Relaxed point defects in MgTa2N3 (P63/mcm)

Each is one defect in a periodic cell, named by the atoms that it adds and removes. Nearby atoms may have rearranged, and its site needn't be the most stable one. Unless it was free, the lattice is the bulk crystal's, which may come from another functional.

One interstitial Cu atom (CuMg16N48Ta32, charge +1), loosely relaxed in r2SCAN:
97
Lattice="10.4149 0 0 5.2074 9.0196 0 0 0 10.4452" pbc="T T T"
Mg 7.748 1.518 0.006
Mg 5.227 3.037 0.009
Mg 10.438 3.004 0.009
Ta 7.816 4.425 0.022
Ta 13.026 4.597 0.013
Mg 5.231 6.016 0.009
Mg 10.435 5.983 0.008
Mg 12.952 7.502 0.007
Cu 1.939 0.005 0.455
N 8.675 2.996 1.25
N 6.051 1.486 1.259
N 11.25 1.502 1.29
N 3.484 3.069 1.271
N 6.102 4.509 1.26
N 11.313 4.511 1.258
N 8.691 5.951 1.275
N 13.88 6.019 1.256
N 6.042 7.518 1.283
N 11.258 7.532 1.253
N 8.789 9.015 1.327
N 13.852 9.018 1.255
Ta 4.336 1.531 2.639
Ta 9.54 1.518 2.625
Ta 1.734 3.002 2.631
Ta 6.934 2.995 2.624
Ta 4.353 4.52 2.623
Ta 9.56 4.498 2.624
Ta 6.938 6.024 2.628
Ta 12.136 6.03 2.621
Ta 4.336 7.506 2.628
Ta 9.548 7.492 2.643
Ta 12.143 9.018 2.626
Ta 1.734 0 2.766
N 3.494 0.001 4.017
N 8.685 0 3.977
N 6.062 1.488 3.983
N 11.258 1.505 4.012
N 3.467 3.031 3.988
N 8.666 3.016 3.983
N 6.096 4.509 3.976
N 11.303 4.512 3.977
N 8.671 5.985 3.985
N 13.872 6.002 3.978
N 6.054 7.512 4.015
N 11.272 7.528 3.987
Ta 5.199 0 5.227
Ta 10.397 0 5.238
Mg 2.602 1.516 5.243
Mg 7.803 1.504 5.222
Mg 5.208 3.009 5.226
Mg 10.408 3.01 5.23
Ta 7.806 4.506 5.218
Ta 13.014 4.513 5.213
Mg 5.2 6.009 5.23
Mg 10.415 6.009 5.227
Mg 7.811 7.502 5.244
Mg 13.011 7.516 5.222
N 6.914 -0.001 6.474
N 4.351 1.493 6.464
N 9.54 1.491 6.469
N 6.95 3.022 6.471
N 12.156 3.034 6.465
N 4.315 4.514 6.469
N 9.523 4.503 6.47
N 6.945 5.988 6.463
N 12.156 5.998 6.467
N 9.56 7.527 6.468
N 14.75 7.53 6.472
N 6.912 9.018 6.462
Ta 8.645 -0.001 7.812
Ta 6.072 1.515 7.826
Ta 11.283 1.516 7.809
Ta 3.479 3.008 7.809
Ta 8.682 2.997 7.831
Ta 6.059 4.506 7.827
Ta 11.267 4.512 7.826
Ta 8.682 6.005 7.807
Ta 13.885 6.018 7.827
Ta 6.08 7.495 7.813
Ta 11.283 7.499 7.828
Ta 8.672 9.019 7.809
N 6.905 9.018 9.066
N 6.909 0 9.188
N 4.372 1.495 9.183
N 9.505 1.512 9.188
N 6.944 3.015 9.194
N 12.139 3.074 9.168
N 4.313 4.519 9.192
N 9.519 4.501 9.193
N 6.932 5.945 9.174
N 12.148 6.008 9.198
N 9.58 7.527 9.178
N 14.712 7.508 9.181
Mg 2.766 1.855 10.322
Mg 7.976 7.171 10.323
Ta 5.22 0.003 10.443
Ta 15.352 9.017 10.352

One interstitial Cu atom (CuMg16N48Ta32, charge +3), loosely relaxed in r2SCAN:
97
Lattice="10.4149 0 0 5.2074 9.0196 0 0 0 10.4452" pbc="T T T"
Mg 2.613 1.516 0.02
Mg 7.796 1.508 0.02
Mg 5.206 3.006 0.016
Mg 10.419 3.022 0.02
Ta 2.604 4.504 0.004
Mg 5.214 6 0.02
Mg 10.416 6.014 0.016
Mg 7.818 7.504 0.02
Mg 13.003 7.513 0.019
Ta 10.418 9.016 0.004
N 3.534 0.003 1.288
N 8.573 0.004 1.27
N 6.057 1.482 1.287
N 11.333 1.6 1.271
N 3.461 3.032 1.274
N 8.649 3.059 1.27
N 6.104 4.508 1.285
N 11.312 4.515 1.288
N 8.666 5.989 1.284
N 13.853 5.961 1.286
N 6.128 7.423 1.262
N 11.266 7.538 1.275
Cu 0.001 0.003 1.543
Ta 4.35 1.552 2.638
Ta 1.722 2.98 2.636
Ta 6.912 2.996 2.638
Ta 4.371 4.477 2.638
Ta 9.572 4.532 2.638
Ta 6.931 6.036 2.636
Ta 12.107 6.029 2.638
Ta 9.561 7.47 2.638
Ta 12.184 9.017 2.635
Ta 9.439 1.693 2.693
Ta 4.24 7.327 2.691
Ta 7.157 9.013 2.692
N 0.868 1.502 3.975
N 6.065 1.479 3.984
N 3.464 3.02 3.991
N 8.645 3.066 4.029
N 6.1 4.507 3.985
N 11.309 4.508 3.984
N 3.433 5.943 4.017
N 8.67 5.991 3.986
N 6.079 7.509 3.984
N 11.276 7.53 3.991
N 8.76 9.017 4.015
N 13.891 9.018 3.974
Ta 5.21 9.017 5.134
Mg 2.62 1.51 5.241
Mg 7.798 1.511 5.241
Mg 5.211 3.005 5.242
Mg 10.416 3.023 5.241
Mg 5.208 5.994 5.241
Mg 10.416 6.01 5.242
Mg 7.828 7.506 5.242
Mg 13.007 7.506 5.241
Ta 2.602 4.501 5.252
Ta 7.81 4.513 5.251
Ta 10.424 9.017 5.252
N 9.565 1.473 6.443
N 4.359 7.546 6.448
N 6.909 9.018 6.45
N 4.359 1.489 6.479
N 1.752 3.031 6.478
N 6.948 3.029 6.485
N 4.318 4.499 6.486
N 9.526 4.518 6.488
N 6.957 5.989 6.472
N 12.154 5.989 6.48
N 9.568 7.529 6.484
N 12.122 9.018 6.481
Ta 3.494 0.002 7.823
Ta 8.617 0.001 7.759
Ta 6.077 1.522 7.846
Ta 0.901 1.562 7.759
Ta 3.485 2.99 7.848
Ta 8.672 3.018 7.825
Ta 6.063 4.509 7.844
Ta 11.27 4.517 7.847
Ta 8.688 6.026 7.844
Ta 13.875 5.996 7.823
Ta 6.114 7.451 7.761
Ta 11.29 7.497 7.848
N 1.813 0.004 9.104
N 9.504 1.58 9.111
N 14.712 7.447 9.104
N 6.922 0.005 9.188
N 4.352 1.485 9.212
N 6.949 3.034 9.207
N 12.158 3.027 9.19
N 4.31 4.512 9.206
N 9.52 4.519 9.206
N 6.951 6.001 9.195
N 12.16 5.992 9.212
N 9.559 7.543 9.208
Ta 10.411 0.001 9.82
Ta 7.81 4.512 10.441

One interstitial Cu atom (CuMg16N48Ta32, charge -1, atomic moments summing to 1.6 μB), loosely relaxed in r2SCAN:
97
Lattice="10.4149 0 0 5.2074 9.0196 0 0 0 10.4452" pbc="T T T"
Mg 2.601 1.489 0.008
N 8.804 8.956 1.026
N 6.148 1.536 1.203
N 11.173 1.574 1.213
N 3.502 3.053 1.222
N 8.672 3.059 1.227
N 6.109 4.531 1.238
N 8.684 6.01 1.248
N 13.839 5.975 1.217
N 5.973 7.381 1.161
N 11.29 7.517 1.239
N 13.839 9.018 1.227
N 11.311 4.487 1.255
Ta 6.259 8.937 2.478
Ta 6.95 0.02 2.614
Ta 9.433 1.583 2.621
Ta 4.62 1.791 2.59
Ta 1.738 2.958 2.616
Ta 7.002 3.065 2.614
Ta 9.566 4.52 2.611
Ta 4.348 4.552 2.608
Ta 6.913 6.041 2.601
Ta 12.136 6.001 2.608
Ta 9.648 7.406 2.616
Ta 14.609 7.419 2.595
Cu 3.07 0.324 2.712
N 8.63 0.006 4
N 6.137 1.533 4.008
N 11.202 1.539 4.001
N 3.509 3.053 3.988
N 8.676 3.062 4
N 6.107 4.546 3.98
N 11.317 4.487 3.963
N 8.685 6.011 3.976
N 13.841 5.978 3.996
N 5.949 7.479 3.986
N 11.3 7.512 3.987
N 8.834 8.929 4.311
Ta 10.358 0.015 5.195
Mg 2.608 1.483 5.222
Mg 7.819 1.529 5.245
Mg 5.235 3.023 5.25
Mg 10.416 3.016 5.238
Ta 2.616 4.494 5.228
Ta 7.82 4.537 5.226
Mg 5.19 6.014 5.239
Mg 10.431 6.006 5.232
Mg 7.777 7.506 5.242
Mg 13.02 7.505 5.237
Ta 10.462 9.004 5.322
N 1.698 0 6.474
N 6.991 0.005 6.51
N 4.383 1.503 6.497
N 9.553 1.502 6.474
N 1.76 3.011 6.47
N 6.97 3.042 6.475
N 4.329 4.506 6.475
N 9.542 4.52 6.473
N 6.955 6.011 6.47
N 12.163 5.985 6.471
N 9.598 7.515 6.512
N 14.758 7.526 6.479
Ta 3.477 0.002 7.837
Ta 8.688 0.001 7.831
Ta 0.876 1.507 7.828
Ta 6.109 1.532 7.839
Ta 3.495 2.991 7.834
Ta 8.696 3.008 7.834
Ta 6.083 4.519 7.827
Ta 11.286 4.506 7.833
Ta 3.482 6.019 7.827
Ta 8.701 6.025 7.832
Ta 6.081 7.51 7.829
Ta 11.318 7.488 7.844
N 1.706 0.001 9.19
N 6.97 0.002 9.174
N 4.374 1.507 9.188
N 9.548 1.505 9.175
N 1.753 3.01 9.19
N 6.97 3.045 9.19
N 4.323 4.506 9.182
N 9.538 4.524 9.193
N 6.963 6.003 9.186
N 12.165 5.99 9.196
N 9.585 7.523 9.178
N 14.746 7.517 9.165
Ta 5.226 0.007 10.375
Mg 7.829 1.518 10.422
Mg 5.237 3.031 10.409
Mg 10.404 3.013 10.415
Ta 2.601 4.492 10.437
Ta 7.821 4.533 10.444
Mg 5.181 5.988 10.391
Mg 10.428 6.012 10.438
Mg 7.796 7.506 10.423
Mg 13.011 7.508 10.431
Ta 15.581 9.006 10.44

One interstitial Cu atom (CuMg16N48Ta32, charge +2, atomic moments summing to 0.7 μB), loosely relaxed in r2SCAN:
97
Lattice="10.4149 0 0 5.2074 9.0196 0 0 0 10.4452" pbc="T T T"
Mg 2.615 1.515 0.018
Mg 7.797 1.507 0.02
Mg 5.207 3.006 0.015
Mg 10.42 3.02 0.02
Ta 2.602 4.503 0.012
Ta 7.809 4.514 0.004
Mg 5.214 6 0.018
Mg 10.415 6.013 0.015
Mg 7.819 7.505 0.018
Mg 13.002 7.512 0.018
Ta 10.422 9.017 0.013
N 6.129 7.423 1.249
N 3.532 0.001 1.281
N 8.569 0 1.256
N 6.06 1.484 1.278
N 0.924 1.6 1.256
N 3.464 3.028 1.269
N 8.651 3.056 1.268
N 6.101 4.51 1.276
N 11.309 4.512 1.278
N 3.442 5.963 1.278
N 8.667 5.992 1.275
N 11.268 7.534 1.27
Cu 10.413 0.006 1.55
Ta 6.96 0 2.637
Ta 4.355 1.54 2.636
Ta 1.728 2.992 2.638
Ta 6.913 3.008 2.638
Ta 4.357 4.481 2.638
Ta 9.559 4.537 2.638
Ta 6.935 6.029 2.636
Ta 12.113 6.018 2.636
Ta 9.563 7.484 2.638
Ta 9.444 1.685 2.69
Ta 4.241 7.338 2.689
Ta 7.147 9.017 2.69
N 3.548 0 4.022
N 0.872 1.507 3.982
N 6.067 1.485 3.992
N 3.465 3.019 3.996
N 8.646 3.064 4.034
N 6.096 4.51 3.992
N 11.304 4.509 3.991
N 3.434 5.949 4.024
N 8.669 5.996 3.993
N 6.081 7.507 3.987
N 11.276 7.529 3.996
N 13.884 9.018 3.98
Ta 5.21 9.018 5.125
Mg 2.62 1.51 5.242
Mg 7.799 1.511 5.242
Mg 5.21 3.006 5.242
Mg 10.416 3.022 5.242
Ta 2.601 4.5 5.247
Ta 7.808 4.516 5.242
Mg 5.207 5.997 5.243
Mg 10.416 6.011 5.242
Mg 7.827 7.508 5.243
Mg 13.006 7.506 5.242
Ta 10.426 9.017 5.247
N 9.564 1.473 6.442
N 4.358 7.546 6.448
N 1.702 -0.001 6.45
N 4.359 1.491 6.481
N 1.751 3.029 6.481
N 6.949 3.029 6.486
N 4.318 4.499 6.487
N 9.525 4.517 6.488
N 6.956 5.992 6.474
N 12.153 5.99 6.481
N 9.568 7.529 6.485
N 12.124 9.018 6.483
Ta 3.497 0 7.823
Ta 8.623 0 7.763
Ta 6.079 1.519 7.846
Ta 0.899 1.556 7.763
Ta 3.487 2.991 7.848
Ta 8.673 3.018 7.826
Ta 6.064 4.505 7.844
Ta 11.271 4.516 7.847
Ta 3.461 5.994 7.823
Ta 8.691 6.023 7.844
Ta 6.11 7.456 7.766
Ta 11.29 7.496 7.848
N 1.814 0.001 9.105
N 9.505 1.578 9.113
N 4.299 7.446 9.106
N 6.923 0.001 9.186
N 4.354 1.483 9.212
N 1.745 3.024 9.188
N 6.952 3.032 9.208
N 4.311 4.509 9.206
N 9.521 4.515 9.206
N 6.951 6.001 9.193
N 12.161 5.99 9.213
N 9.562 7.541 9.208
Ta 10.412 0.001 9.827
